Relaxed surfaces of Ge4SbTe5 (Immm)

Miller indices refer to the conventional cell with roughly a = 4.2 Å, b = 6.1 Å, c = 21.9 Å. A slab's termination, or an adsorbate's site, needn't be the most stable one. Unless it was free, the lattice is the bulk crystal's, which may come from another functional.

A (105) slab (12 Ge, 3 Sb and 15 Te atoms), relaxed in RPBE with the first 10 atoms held:
30
Lattice="6.1452 0 0 -3.0726 15.3301 0 0 0 20.5874" pbc="T T F"
Te 0 12.666 10.204
Te 0 0.494 10.294
Sb 3.073 0.494 10.294
Ge 0 3.594 10.327
Te 0 6.604 10.272
Ge 3.073 6.66 10.326
Ge 0 9.658 10.261
Te 3.073 9.714 10.315
Ge 3.073 12.724 10.26
Te 3.073 3.652 10.383
Sb 2.68 3.799 6.46
Te 3.246 0.493 7.233
Te 2.98 6.557 7.217
Te -0.098 3.512 7.261
Te 0.04 9.641 7.306
Te 3.019 12.664 7.269
Ge -0.127 0.706 7.371
Ge 0.22 6.819 7.418
Ge 2.795 9.908 7.4
Ge 0.173 12.916 7.436
Ge 0.127 0.281 13.216
Ge 2.9 3.401 13.151
Ge 0.278 6.409 13.188
Ge 2.853 9.498 13.169
Te 0.053 3.654 13.318
Te 3.033 6.677 13.281
Te 3.171 12.806 13.327
Te 2.899 0.495 13.355
Te 0.092 9.761 13.371
Sb 0.393 12.519 14.128

A (105) slab with N added as an adsorbate (12 Ge, 1 N, 3 Sb and 15 Te atoms), relaxed in RPBE with the first 20 atoms held:
31
Lattice="6.1452 0 0 -3.0726 15.3301 0 0 0 20.5874" pbc="T T F"
Sb 2.68 3.799 5.21
Te 3.246 0.493 5.983
Te -0.098 3.512 6.011
Te 2.98 6.557 5.967
Te 3.019 12.664 6.019
Ge -0.127 0.706 6.121
Te 0.04 9.641 6.056
Ge 2.795 9.908 6.15
Ge 0.22 6.819 6.168
Ge 0.173 12.916 6.186
Te 0 0.494 9.044
Sb 3.073 0.494 9.044
Te 0 6.604 9.022
Ge 0 9.658 9.011
Te 0 12.666 8.954
Ge 3.073 12.724 9.01
Ge 0 3.594 9.077
Te 3.073 3.652 9.133
Ge 3.073 6.66 9.076
Te 3.073 9.714 9.065
Ge 2.958 3.78 11.912
Te 3.115 6.657 11.933
Ge 0.319 6.914 11.887
Ge 2.773 9.955 11.918
Te 3.136 0.569 12.046
Te 0.047 9.664 12
Te 3.184 12.671 12.005
Te 0.105 3.691 12.077
Ge 0.287 0.894 12.454
Sb 1.649 14.174 14.027
N 6.033 0.3 14.159

A (105) slab with N added as an adsorbate (12 Ge, 1 N, 3 Sb and 15 Te atoms), relaxed in RPBE with the first 20 atoms held:
31
Lattice="6.1452 0 0 -3.0726 15.3301 0 0 0 20.5874" pbc="T T F"
Sb 2.68 3.799 5.21
Te 3.246 0.493 5.983
Te -0.098 3.512 6.011
Te 2.98 6.557 5.967
Te 3.019 12.664 6.019
Ge -0.127 0.706 6.121
Te 0.04 9.641 6.056
Ge 2.795 9.908 6.15
Ge 0.22 6.819 6.168
Ge 0.173 12.916 6.186
Te 0 0.494 9.044
Sb 3.073 0.494 9.044
Te 0 6.604 9.022
Ge 0 9.658 9.011
Te 0 12.666 8.954
Ge 3.073 12.724 9.01
Ge 0 3.594 9.077
Te 3.073 3.652 9.133
Ge 3.073 6.66 9.076
Te 3.073 9.714 9.065
Ge -0.049 0.805 11.946
Ge 2.875 3.68 11.889
Te 0.023 3.509 12.049
Te 3.24 6.511 12.013
Ge 2.979 9.693 12.009
Te 3.217 12.601 12.123
Te 3.29 0.45 12.165
Ge 0.697 7.48 12.418
N 1.203 9.319 12.546
Te -0.364 10.746 12.801
Sb 0.91 13.216 13.618

A (105) slab with N added as an adsorbate (12 Ge, 1 N, 3 Sb and 15 Te atoms), relaxed in RPBE with the first 20 atoms held:
31
Lattice="6.1452 0 0 -3.0726 15.3301 0 0 0 20.5874" pbc="T T F"
Sb 2.68 3.799 5.21
Te 3.246 0.493 5.983
Te -0.098 3.512 6.011
Te 2.98 6.557 5.967
Te 3.019 12.664 6.019
Ge -0.127 0.706 6.121
Te 0.04 9.641 6.056
Ge 2.795 9.908 6.15
Ge 0.22 6.819 6.168
Ge 0.173 12.916 6.186
Te 0 0.494 9.044
Sb 3.073 0.494 9.044
Te 0 6.604 9.022
Ge 0 9.658 9.011
Te 0 12.666 8.954
Ge 3.073 12.724 9.01
Ge 0 3.594 9.077
Te 3.073 3.652 9.133
Ge 3.073 6.66 9.076
Te 3.073 9.714 9.065
Ge -0.07 0.784 11.918
Ge 3.182 3.746 11.9
Ge 0.388 6.673 11.902
Te 3.101 6.588 12.025
Te 3.339 0.411 12.104
Te -0.055 3.573 12.077
Te -0.453 9.394 12.062
Ge 2.603 10.332 12.192
Te -2.537 12.895 12.257
N 0.841 11.02 12.452
Sb 0.194 12.842 13.242

A (105) slab (12 Ge, 3 Sb and 15 Te atoms), relaxed in RPBE with the first 20 atoms held:
30
Lattice="6.1452 0 0 -3.0726 15.3301 0 0 0 20.5874" pbc="T T F"
Sb 2.68 3.799 5.21
Te 3.246 0.493 5.983
Te -0.098 3.512 6.011
Te 2.98 6.557 5.967
Te 3.019 12.664 6.019
Ge -0.127 0.706 6.121
Te 0.04 9.641 6.056
Ge 2.795 9.908 6.15
Ge 0.22 6.819 6.168
Ge 0.173 12.916 6.186
Te 0 0.494 9.044
Sb 3.073 0.494 9.044
Te 0 6.604 9.022
Ge 0 9.658 9.011
Te 0 12.666 8.954
Ge 3.073 12.724 9.01
Ge 0 3.594 9.077
Te 3.073 3.652 9.133
Ge 3.073 6.66 9.076
Te 3.073 9.714 9.065
Ge -0.07 0.801 11.927
Ge 2.91 3.814 11.895
Ge 0.273 6.93 11.907
Ge 2.849 9.942 11.896
Te 3.033 6.622 12.014
Te 0.069 9.699 12.022
Te 3.11 12.716 12.048
Te -0.005 3.537 12.052
Te 3.245 0.471 12.156
Sb 0.367 13.039 12.886

A (010) slab (12 Ge, 3 Sb and 15 Te atoms), relaxed in RPBE with the first 10 atoms held:
30
Lattice="4.2656 0 0 0 22.0264 0 0 0 20.4252" pbc="T T F"
Te 0 0 10.213
Ge 2.133 2.25 10.213
Te 0 4.374 10.213
Ge 2.133 6.561 10.213
Te 0 8.682 10.213
Sb 2.133 11.013 10.213
Te 0 13.344 10.213
Ge 2.133 15.466 10.213
Te 0 17.652 10.213
Ge 2.133 19.776 10.213
Sb 0 0 7.132
Te 2.133 2.321 7.178
Te 2.133 6.647 7.214
Te 2.133 11.013 7.167
Te 2.133 15.379 7.214
Te 2.133 19.706 7.178
Ge 0 4.442 7.342
Ge 0 8.765 7.338
Ge 0 13.262 7.338
Ge 0 17.585 7.342
Ge 0 4.442 13.083
Ge 0 8.765 13.087
Ge 0 13.262 13.087
Ge 0 17.585 13.083
Te 2.133 2.321 13.247
Te 2.133 6.647 13.212
Te 2.133 15.379 13.212
Te 2.133 19.706 13.247
Sb 0 0 13.294
Te 2.133 11.013 13.258

A (010) slab with N added as an adsorbate (24 Ge, 1 N, 6 Sb and 30 Te atoms), relaxed in RPBE with the first 40 atoms held:
61
Lattice="8.5312 0 0 0 22.0264 0 0 0 20.4252" pbc="T T F"
Sb 0 0 5.882
Sb 4.266 0 5.882
Te 2.133 2.321 5.928
Te 6.398 2.321 5.928
Te 2.133 11.013 5.917
Te 6.398 11.013 5.917
Te 2.133 19.706 5.928
Te 6.398 19.706 5.928
Te 2.133 6.647 5.964
Te 6.398 6.647 5.964
Te 2.133 15.379 5.964
Te 6.398 15.379 5.964
Ge 0 4.442 6.092
Ge 4.266 4.442 6.092
Ge 0 8.765 6.088
Ge 4.266 8.765 6.088
Ge 0 13.262 6.088
Ge 4.266 13.262 6.088
Ge 0 17.585 6.092
Ge 4.266 17.585 6.092
Te 0 0 8.963
Te 4.266 0 8.963
Ge 2.133 2.25 8.963
Ge 6.398 2.25 8.963
Te 0 4.374 8.963
Te 4.266 4.374 8.963
Ge 2.133 6.561 8.963
Ge 6.398 6.561 8.963
Te 0 8.682 8.963
Te 4.266 8.682 8.963
Sb 2.133 11.013 8.963
Sb 6.398 11.013 8.963
Te 0 13.344 8.963
Te 4.266 13.344 8.963
Ge 2.133 15.466 8.963
Ge 6.398 15.466 8.963
Te 0 17.652 8.963
Te 4.266 17.652 8.963
Ge 2.133 19.776 8.963
Ge 6.398 19.776 8.963
Ge 4.32 13.098 11.846
Ge 8.477 13.098 11.846
Ge 0.173 17.347 11.826
Ge 4.093 17.347 11.826
Ge 0.269 4.407 11.86
Ge 3.997 4.407 11.86
Ge 4.334 8.667 11.853
Ge 8.463 8.667 11.853
Te 6.398 15.31 11.909
Te 2.133 19.427 11.942
Te 2.133 2.394 12.034
Te 6.398 2.775 12
Te 2.133 6.761 11.997
Te 6.398 6.782 12
Te 2.133 11.127 11.99
Te 6.398 11.054 12.023
Te 2.133 15.286 11.966
Te 6.398 19.476 12.04
Sb 4.567 21.758 12.174
Sb 8.23 21.758 12.174
N 6.398 0.736 12.424

A (010) slab with N added as an adsorbate (24 Ge, 1 N, 6 Sb and 30 Te atoms), relaxed in RPBE with the first 40 atoms held:
61
Lattice="8.5312 0 0 0 22.0264 0 0 0 20.4252" pbc="T T F"
Sb 0 0 5.882
Sb 4.266 0 5.882
Te 2.133 2.321 5.928
Te 6.398 2.321 5.928
Te 2.133 11.013 5.917
Te 6.398 11.013 5.917
Te 2.133 19.706 5.928
Te 6.398 19.706 5.928
Te 2.133 6.647 5.964
Te 6.398 6.647 5.964
Te 2.133 15.379 5.964
Te 6.398 15.379 5.964
Ge 0 4.442 6.092
Ge 4.266 4.442 6.092
Ge 0 8.765 6.088
Ge 4.266 8.765 6.088
Ge 0 13.262 6.088
Ge 4.266 13.262 6.088
Ge 0 17.585 6.092
Ge 4.266 17.585 6.092
Te 0 0 8.963
Te 4.266 0 8.963
Ge 2.133 2.25 8.963
Ge 6.398 2.25 8.963
Te 0 4.374 8.963
Te 4.266 4.374 8.963
Ge 2.133 6.561 8.963
Ge 6.398 6.561 8.963
Te 0 8.682 8.963
Te 4.266 8.682 8.963
Sb 2.133 11.013 8.963
Sb 6.398 11.013 8.963
Te 0 13.344 8.963
Te 4.266 13.344 8.963
Ge 2.133 15.466 8.963
Ge 6.398 15.466 8.963
Te 0 17.652 8.963
Te 4.266 17.652 8.963
Ge 2.133 19.776 8.963
Ge 6.398 19.776 8.963
Ge 4.161 13.259 11.85
Ge 8.42 8.668 11.868
Ge 4.338 9.268 11.876
Ge 8.481 13.57 11.875
Ge 8.379 17.647 11.853
Ge 4.072 17.734 11.864
Te 2.041 2.015 12.014
Te 6.248 2.062 12.047
Ge 8.204 4.493 11.992
Te 6.525 6.691 12.008
Te 2.262 11.098 12.026
Te 6.402 11.077 12.029
Te 2.151 15.33 11.974
Te 6.441 15.379 11.959
Te 2.068 19.581 11.979
Te 6.339 19.577 11.988
Sb 8.244 0.01 12.144
Te 2.19 6.943 12.089
Sb 4.145 0.004 12.154
N 1.199 5.225 12.881
Ge 2.699 4.279 13.497

A (010) slab (24 Ge, 6 Sb and 30 Te atoms), relaxed in RPBE with the first 40 atoms held:
60
Lattice="8.5312 0 0 0 22.0264 0 0 0 20.4252" pbc="T T F"
Sb 0 0 5.882
Sb 4.266 0 5.882
Te 2.133 2.321 5.928
Te 6.398 2.321 5.928
Te 2.133 11.013 5.917
Te 6.398 11.013 5.917
Te 2.133 19.706 5.928
Te 6.398 19.706 5.928
Te 2.133 6.647 5.964
Te 6.398 6.647 5.964
Te 2.133 15.379 5.964
Te 6.398 15.379 5.964
Ge 0 4.442 6.092
Ge 4.266 4.442 6.092
Ge 0 8.765 6.088
Ge 4.266 8.765 6.088
Ge 0 13.262 6.088
Ge 4.266 13.262 6.088
Ge 0 17.585 6.092
Ge 4.266 17.585 6.092
Te 0 0 8.963
Te 4.266 0 8.963
Ge 2.133 2.25 8.963
Ge 6.398 2.25 8.963
Te 0 4.374 8.963
Te 4.266 4.374 8.963
Ge 2.133 6.561 8.963
Ge 6.398 6.561 8.963
Te 0 8.682 8.963
Te 4.266 8.682 8.963
Sb 2.133 11.013 8.963
Sb 6.398 11.013 8.963
Te 0 13.344 8.963
Te 4.266 13.344 8.963
Ge 2.133 15.466 8.963
Ge 6.398 15.466 8.963
Te 0 17.652 8.963
Te 4.266 17.652 8.963
Ge 2.133 19.776 8.963
Ge 6.398 19.776 8.963
Ge 0.003 17.348 11.848
Ge 4.263 17.348 11.848
Ge 0.002 4.205 11.865
Ge 4.264 4.205 11.865
Ge 0 8.552 11.879
Ge 4.266 8.552 11.879
Ge 4.267 13.042 11.866
Ge 8.53 13.042 11.866
Te 2.133 2.376 12.004
Te 6.398 2.379 12.002
Te 2.133 6.735 12.002
Te 6.398 6.736 12.002
Te 2.133 15.511 11.99
Te 6.398 15.513 11.991
Te 6.398 19.78 12.049
Te 2.133 11.183 12.053
Te 6.398 11.183 12.054
Te 2.133 19.788 12.051
Sb 4.271 21.805 12.083
Sb 8.526 21.805 12.083

A (1 1 10) slab (24 Ge, 6 Sb and 30 Te atoms), relaxed in r2SCAN+rVV10 with the first 20 atoms held:
60
Lattice="7.3145 0 0 1.0141 20.2533 0 0 0 24.4667" pbc="T T F"
Ge 2.52 3.281 10.792
Ge 1.26 7.327 10.784
Sb 7.315 11.406 10.829
Ge 6.054 15.484 10.874
Ge 4.794 19.53 10.866
Te 3.719 5.824 11.618
Te 2.459 9.951 11.74
Te 7.253 18.033 11.71
Te 4.979 1.868 11.769
Te 1.199 14.077 11.861
Ge 0.123 0.371 12.613
Ge 6.177 4.417 12.606
Sb 4.917 8.495 12.651
Ge 3.657 12.574 12.696
Ge 2.397 16.62 12.688
Te 1.322 2.914 13.44
Te 4.856 15.123 13.532
Te 7.376 7.04 13.562
Te 3.596 19.211 13.591
Te 6.116 11.167 13.683
Sb 3.7 15.934 6.924
Ge 5.497 13.873 7.266
Ge 2.617 1.162 7.396
Ge 1.341 5.131 7.382
Ge 7.484 8.952 7.362
Te 3.64 3.69 7.905
Te 1.144 11.458 7.956
Te 2.433 7.582 8.071
Te 7.068 15.882 8.087
Te 5.815 19.971 8.165
Sb 2.115 14.456 8.757
Ge 6.035 2.029 9.194
Ge 5.004 6.106 9.183
Ge 3.483 10.407 9.167
Ge 1.081 18.454 9.249
Te 3.549 16.981 9.651
Te 1.246 0.737 9.783
Te 7.42 4.769 9.824
Te 6.134 8.699 9.754
Te 4.799 12.88 9.784
Ge 7.557 13.708 14.598
Ge 3.91 1.475 14.687
Sb 2.684 5.447 14.658
Ge 1.376 9.718 14.704
Ge 6.238 17.742 14.687
Te 6.268 0.047 15.187
Te 5.146 3.99 15.214
Te 1.251 16.272 15.191
Te 3.716 8.165 15.319
Te 2.508 12.197 15.263
Ge 6.538 6.853 16.223
Ge 4.137 14.848 16.231
Ge 2.865 18.863 16.249
Ge 5.35 10.918 16.369
Sb 0.302 2.532 16.837
Te 7.525 9.284 17.135
Te 6.286 13.357 17.114
Te 5.048 17.361 17.097
Te 2.786 1.129 17.175
Te 1.387 5.203 17.198

A (116) slab (40 Ge, 10 Sb and 50 Te atoms), relaxed in r2SCAN+rVV10 with the first 38 atoms held:
100
Lattice="14.6291 0 0 3.5343 14.8859 0 0 0 26.6737" pbc="T T F"
Ge 4.794 14.1 11.143
Ge 12.109 14.1 11.143
Te 2.459 1.891 11.33
Te 9.773 1.891 11.33
Ge 3.657 4.624 11.571
Ge 10.972 4.624 11.571
Te 4.856 7.292 11.75
Te 12.17 7.292 11.75
Sb 6.054 10.135 12.097
Sb 13.369 10.135 12.097
Te 7.253 12.978 12.445
Te 14.568 12.978 12.445
Ge 4.917 0.76 12.624
Ge 12.232 0.76 12.624
Te 6.116 3.493 12.865
Te 13.43 3.493 12.865
Ge 7.315 6.169 13.052
Ge 14.629 6.169 13.052
Te 8.513 8.947 13.337
Te 15.828 8.947 13.337
Ge 9.712 11.725 13.622
Ge 17.026 11.725 13.622
Te 3.596 14.401 13.808
Te 10.91 14.401 13.808
Ge 1.26 2.248 14.05
Ge 8.575 2.248 14.05
Te 2.459 4.916 14.229
Te 9.773 4.916 14.229
Sb 3.657 7.759 14.576
Sb 10.972 7.759 14.576
Te 4.856 10.602 14.923
Te 12.17 10.602 14.923
Ge 6.054 13.27 15.102
Ge 13.369 13.27 15.102
Te 3.719 1.117 15.344
Te 11.033 1.117 15.344
Ge 4.917 3.793 15.531
Ge 12.232 3.793 15.531
Sb 3.232 12.825 7.12
Te 8.542 2.744 7.529
Te 1.116 2.829 7.488
Ge 2.356 5.237 7.869
Ge 9.675 5.181 7.892
Te 3.483 8.363 7.897
Te 10.814 8.383 7.974
Ge 11.301 11.086 8.175
Te 5.703 13.75 8.323
Ge 4.562 10.839 8.443
Te 13.337 13.869 8.362
Ge 3.183 1.518 8.675
Ge 10.722 1.559 8.735
Te 4.771 4.343 8.771
Te 12.176 4.449 8.785
Sb 8.76 12.161 9.036
Ge 5.604 6.981 9.07
Ge 13.037 7.152 9.083
Te 7.327 9.708 9.327
Sb 15.824 12.766 9.298
Te 14.562 9.86 9.38
Te 6.168 0.391 10.004
Ge 7.316 2.861 10.033
Ge 14.591 3.171 10.014
Te 13.474 0.511 10.093
Te 8.534 5.837 10.36
Te 15.864 5.855 10.355
Ge 2.218 8.609 10.395
Ge 9.583 8.414 10.467
Te 10.858 11.407 10.86
Te 3.578 11.347 10.953
Te 13.448 6.546 15.721
Te 6.168 6.487 15.814
Ge 7.443 9.48 16.206
Ge 14.808 9.285 16.278
Te 15.791 12.039 16.319
Te 8.493 12.056 16.314
Ge 6.175 0.147 16.641
Te 14.647 2.497 16.581
Te 7.324 2.616 16.67
Ge 17.065 14.722 16.66
Te 2.465 8.034 17.294
Te 9.699 8.185 17.347
Sb 15.831 5.128 17.375
Sb 8.267 5.733 17.637
Ge 3.989 10.742 17.59
Ge 11.422 10.913 17.604
Ge 2.77 1.449 17.939
Te 4.85 13.445 17.888
Te 12.255 13.55 17.903
Ge 10.309 1.49 17.999
Ge 12.464 7.055 18.231
Te 3.689 4.024 18.312
Te 11.324 4.143 18.35
Ge 5.725 6.807 18.499
Te 6.212 9.511 18.7
Te 13.543 9.53 18.777
Ge 7.351 12.712 18.782
Ge 14.67 12.657 18.805
Te 4.95 0.263 19.145
Te 12.376 0.179 19.186
Sb 13.795 5.068 19.554

A (111) slab (28 Ge, 7 Sb and 35 Te atoms), relaxed in r2SCAN+rVV10 with the first 26 atoms held:
70
Lattice="7.3145 0 0 2.3972 21.7667 0 0 0 25.8353" pbc="T T F"
Te 7.253 5.023 10.88
Ge 8.452 15.984 10.868
Te 3.596 3.076 11.191
Ge 4.794 13.871 11.206
Te 7.253 0.812 11.553
Sb 8.452 11.696 11.553
Ge 4.794 9.521 11.9
Te 5.993 20.315 11.915
Ge 1.137 7.407 12.238
Te 2.336 18.368 12.226
Ge 4.794 5.371 12.563
Te 5.993 16.177 12.576
Ge 1.137 3.258 12.901
Te 2.336 14.23 12.887
Sb 4.794 1.083 13.248
Te 5.993 11.966 13.248
Te 2.336 9.702 13.61
Ge 3.534 20.675 13.596
Te 5.993 7.756 13.921
Ge 7.192 18.561 13.933
Te 2.336 5.564 14.271
Ge 3.534 16.526 14.258
Te 5.993 3.618 14.582
Ge 7.192 14.412 14.596
Te 2.336 1.354 14.943
Sb 3.534 12.237 14.943
Te 1.174 6.479 7.173
Te 4.918 4.453 7.406
Ge 2.307 17.567 7.43
Sb 7.437 10.394 7.471
Te 1.274 2.505 7.707
Ge 6.066 15.615 7.711
Ge 1.759 12.554 7.85
Te 5 0.364 8.088
Ge 2.166 8.731 8.296
Te 3.447 19.823 8.46
Ge 2.525 4.746 8.845
Ge 6.176 6.487 8.758
Te 7.271 17.773 8.86
Te 3.648 15.742 9.072
Ge 6.164 2.703 9.166
Te 7.156 13.748 9.468
Sb 2.58 0.784 9.609
Te 3.464 11.584 9.784
Te 7.272 9.297 10.081
Ge 8.486 20.481 10.061
Ge 4.549 18.22 10.484
Te 3.646 7.176 10.692
Ge 7.356 9.748 15.336
Te 8.487 20.792 15.346
Te 4.757 18.809 15.682
Ge 3.379 7.629 15.88
Te 8.292 16.66 16.019
Ge 7.038 5.805 16.306
Te 4.784 14.752 16.285
Ge 3.45 3.843 16.625
Te 8.549 12.612 16.836
Sb 7.052 1.842 16.905
Te 4.677 10.406 17.059
Ge 5.808 21.685 17.099
Te 1.001 8.089 17.306
Ge 2.541 19.451 17.309
Ge 6.005 17.012 17.384
Te 4.651 6.087 17.749
Te 1.031 4.122 18.118
Ge 3 14.157 18.306
Te 4.595 2.035 18.455
Ge 2.388 10.725 18.571
Te 3.533 21.637 18.663
Sb 4.62 12.163 19.27

A (031) slab (24 Ge, 6 Sb and 30 Te atoms), relaxed in r2SCAN+rVV10 with the first 22 atoms held:
60
Lattice="4.1874 0 0 2.0937 32.3805 0 0 0 26.0323" pbc="T T F"
Te 2.094 15.502 10.93
Ge 4.187 13.449 11.121
Te 2.094 11.256 11.325
Ge 4.187 9.063 11.529
Te 2.094 7.011 11.72
Ge 4.187 4.879 11.918
Te 2.094 2.838 12.108
Sb 4.187 0.555 12.32
Te 4.187 30.653 12.533
Ge 2.094 28.612 12.722
Te 4.187 26.481 12.921
Ge 2.094 24.428 13.112
Te 4.187 22.235 13.316
Ge 2.094 20.042 13.52
Te 4.187 17.989 13.71
Ge 2.094 15.858 13.909
Te 4.187 13.817 14.098
Sb 2.094 11.534 14.311
Te 4.187 9.251 14.523
Ge 2.094 7.21 14.713
Te 4.187 5.079 14.911
Ge 2.094 3.026 15.102
Te 4.187 21.826 7.085
Ge 2.094 23.623 7.152
Te 4.187 17.413 7.688
Ge 2.094 19.314 7.66
Sb 2.093 10.682 7.893
Ge 2.094 15.012 8.177
Te 4.187 13.159 8.275
Te 4.187 8.851 8.62
Te 4.187 4.636 9.021
Ge 2.094 6.451 8.989
Te 4.187 0.348 9.16
Ge 2.093 2.198 9.333
Te 2.093 28.423 9.771
Ge 4.187 30.371 9.802
Te 2.093 24.191 9.979
Ge 4.188 26.283 10.193
Te 2.093 19.7 10.399
Sb 4.188 21.952 10.42
Ge 4.189 17.535 10.491
Te 4.188 0.96 15.233
Te 2.094 29.069 15.732
Ge 4.187 31.074 15.771
Te 2.093 24.723 15.924
Ge 4.187 26.614 16.087
Te 2.094 20.426 16.337
Ge 4.187 17.974 16.477
Te 2.094 16.173 16.775
Sb 4.187 22.387 16.752
Ge 4.187 13.719 16.959
Ge 4.187 9.425 17.313
Te 2.093 11.95 17.424
Te 2.093 7.588 17.588
Ge 4.187 5.174 17.686
Te 2.093 3.315 17.924
Ge 2.094 28.776 18.508
Te 4.187 31.397 18.551
Sb 4.188 0.977 18.827
Te 4.187 26.967 18.782

A (107) slab (40 Ge, 10 Sb and 50 Te atoms), relaxed in r2SCAN+rVV10 with the first 40 atoms held:
100
Lattice="5.9973 0 0 0 36.3481 0 0 0 26.661" pbc="T T F"
Te 0 5.522 11.13
Ge 2.999 5.476 11.067
Ge 0 23.65 11.067
Te 2.999 23.696 11.13
Te 2.999 8.376 11.482
Te 0 26.55 11.482
Ge 0 8.43 11.554
Ge 2.999 26.604 11.554
Te 0 11.42 12.092
Sb 2.999 11.42 12.092
Sb 0 29.594 12.092
Te 2.999 29.594 12.092
Ge 0 14.411 12.63
Ge 2.999 32.585 12.63
Te 2.999 14.465 12.703
Te 0 32.639 12.703
Te 0 17.319 13.055
Ge 2.999 17.365 13.118
Ge 0 35.539 13.118
Te 2.999 35.493 13.055
Ge 2.999 2.099 13.543
Ge 0 20.273 13.543
Te 0 2.145 13.606
Te 2.999 20.319 13.606
Te 2.999 4.999 13.958
Ge 0 5.053 14.03
Te 0 23.173 13.958
Ge 2.999 23.227 14.03
Te 0 8.044 14.569
Sb 2.999 8.044 14.569
Sb 0 26.218 14.569
Te 2.999 26.218 14.569
Ge 0 11.035 15.107
Ge 2.999 29.209 15.107
Te 2.999 11.088 15.179
Te 0 29.262 15.179
Te 0 13.942 15.531
Te 2.999 32.116 15.531
Ge 2.999 13.988 15.594
Ge 0 32.162 15.594
Te 2.999 36.245 7.27
Sb 0 35.481 7.392
Te 2.999 21.204 7.641
Te 0 2.992 7.722
Ge 2.999 2.617 7.804
Ge 0 21.436 7.862
Te 2.999 5.971 8.146
Te 0 24.15 8.083
Ge 0 5.698 8.337
Ge 2.999 23.88 8.342
Ge 2.999 8.598 8.683
Te 2.999 27.135 8.744
Te 0 8.957 8.757
Ge 0 27.086 8.78
Te 0 30.004 9.081
Te 2.999 11.941 9.159
Sb 2.999 14.805 9.164
Ge 0 11.667 9.343
Ge 2.999 29.824 9.325
Sb 0 33.164 9.282
Te 2.999 33.054 9.722
Te 0 14.862 9.776
Ge 2.999 35.827 10.132
Te 0 36.062 10.226
Ge 0 17.627 10.34
Te 2.999 17.818 10.291
Ge 2.999 20.61 10.311
Ge 0 2.615 10.464
Te 0 20.82 10.519
Te 2.999 2.581 10.588
Te 2.999 16.818 16.142
Te 0 35.057 16.073
Ge 2.999 35.023 16.197
Ge 2.999 20.011 16.321
Te 2.999 1.576 16.435
Ge 0 17.028 16.35
Te 0 19.82 16.37
Ge 0 1.811 16.529
Te 0 4.584 16.939
Te 2.999 22.776 16.885
Ge 0 7.814 17.336
Ge 2.999 25.971 17.318
Sb 2.999 4.474 17.379
Sb 0 22.833 17.497
Te 0 25.697 17.502
Te 2.999 7.634 17.58
Te 0 10.503 17.917
Ge 2.999 10.553 17.881
Te 2.999 28.682 17.904
Ge 0 29.04 17.978
Ge 0 13.758 18.319
Ge 2.999 31.94 18.323
Te 0 31.667 18.515
Te 2.999 13.488 18.578
Ge 2.999 16.202 18.799
Te 2.999 34.646 18.939
Ge 0 35.021 18.857
Te 0 16.434 19.02
Sb 2.999 2.157 19.269
Te 0 1.393 19.391

A (116) slab (20 Ge, 5 Sb and 25 Te atoms), relaxed in r2SCAN+rVV10 with the first 19 atoms held:
50
Lattice="7.3145 0 0 3.5343 14.8859 0 0 0 26.3891" pbc="T T F"
Te 2.459 8.226 11.205
Ge 3.657 10.894 11.384
Te 4.856 13.627 11.626
Ge 2.52 1.418 11.813
Te 3.719 4.196 12.097
Ge 4.917 6.974 12.382
Te 6.116 9.65 12.569
Ge 7.315 12.383 12.811
Te 4.979 0.165 12.99
Sb 6.177 3.008 13.337
Te 7.376 5.851 13.684
Ge 8.575 8.519 13.863
Te 9.773 11.252 14.105
Ge 3.657 13.928 14.292
Te 1.322 1.82 14.576
Ge 2.52 4.598 14.861
Te 3.719 7.274 15.048
Ge 4.917 10.007 15.29
Te 6.116 12.675 15.469
Te 8.46 9.064 7.204
Ge 9.752 11.472 7.62
Te 3.688 14.54 7.69
Ge 1.345 2.038 8.101
Te 2.402 5.098 8.113
Sb 3.387 7.776 8.297
Te 4.927 10.677 8.545
Ge 5.779 13.28 8.967
Te 3.727 1.248 9.168
Ge 4.59 3.916 9.448
Te 6.093 6.701 9.671
Ge 7.229 9.243 9.867
Te 8.628 12.057 10.063
Ge 9.758 14.607 10.272
Te 7.39 2.603 10.527
Sb 8.417 5.404 10.824
Sb 3.974 0.526 16.033
Te 4.954 3.447 16.146
Ge 6.005 6.197 16.548
Te 7.339 8.882 16.551
Te 9.919 14.22 17.025
Ge 7.647 1.816 17.194
Ge 7.921 11.588 17.238
Te 1.355 4.912 17.47
Ge 2.745 7.345 17.704
Te 3.95 10.461 18.063
Te 2.588 0.958 18.505
Ge 3.566 3.699 18.536
Te 4.916 6.298 19.019
Ge 6.138 9.193 19.077
Sb 6.104 11.918 19.246

A (215) slab (24 Ge, 6 Sb and 30 Te atoms), relaxed in r2SCAN+rVV10 with the first 20 atoms held:
60
Lattice="12.7046 0 0 4.9013 11.8288 0 0 0 24.2397" pbc="T T F"
Ge 7.662 7.369 10.732
Ge 11.183 9.726 10.736
Ge 9.803 0.184 10.772
Ge 13.324 2.541 10.776
Sb 4.14 4.955 10.754
Te 6.972 0.668 11.637
Te 4.831 7.864 11.592
Te 10.493 2.872 11.712
Te 14.014 5.368 11.652
Te 8.352 10.068 11.667
Ge 14.704 8.195 12.528
Ge 5.521 10.552 12.532
Ge 4.14 1.009 12.568
Ge 7.662 3.367 12.572
Sb 11.183 5.781 12.55
Te 1.309 1.494 13.433
Te 8.352 6.194 13.448
Te 11.873 8.69 13.388
Te 4.831 3.698 13.508
Te 15.394 10.893 13.463
Sb 2.65 1.328 6.918
Ge 12.668 1.031 7.237
Ge 9.771 8.019 7.252
Ge 13.169 10.327 7.331
Ge 6.268 5.679 7.361
Te 10.493 10.575 7.912
Te 3.601 6.061 8.011
Te 7.11 8.245 7.982
Te 9.017 1.04 8.057
Te 12.702 3.609 8.055
Ge 7.576 11.239 8.892
Sb 10.044 3.958 9.016
Ge 4.07 8.681 9.041
Ge 6.448 1.664 9.094
Ge 13.406 6.449 9.184
Te 3.355 2.087 9.619
Te 10.557 6.917 9.691
Te 14.031 9.177 9.741
Te 6.945 4.442 9.755
Te 4.858 11.676 9.775
Ge 8.956 9.199 14.387
Ge 11.059 2.023 14.611
Ge 1.902 4.38 14.579
Sb 5.38 6.82 14.629
Ge 12.453 11.523 14.554
Te 8.327 2.331 15.131
Te 15.229 7.115 15.141
Te 9.708 11.814 15.092
Te 11.862 4.692 15.202
Te 6.23 9.524 15.194
Ge 1.727 0.818 16.088
Ge 8.826 5.538 16.139
Ge 15.853 10.255 16.124
Ge 5.239 3.084 16.182
Sb 12.345 7.792 16.587
Te 11.777 0.948 16.996
Te 2.574 3.324 17.002
Te 9.541 8.068 16.988
Te 13.169 10.51 17.024
Te 6.148 5.622 17.085
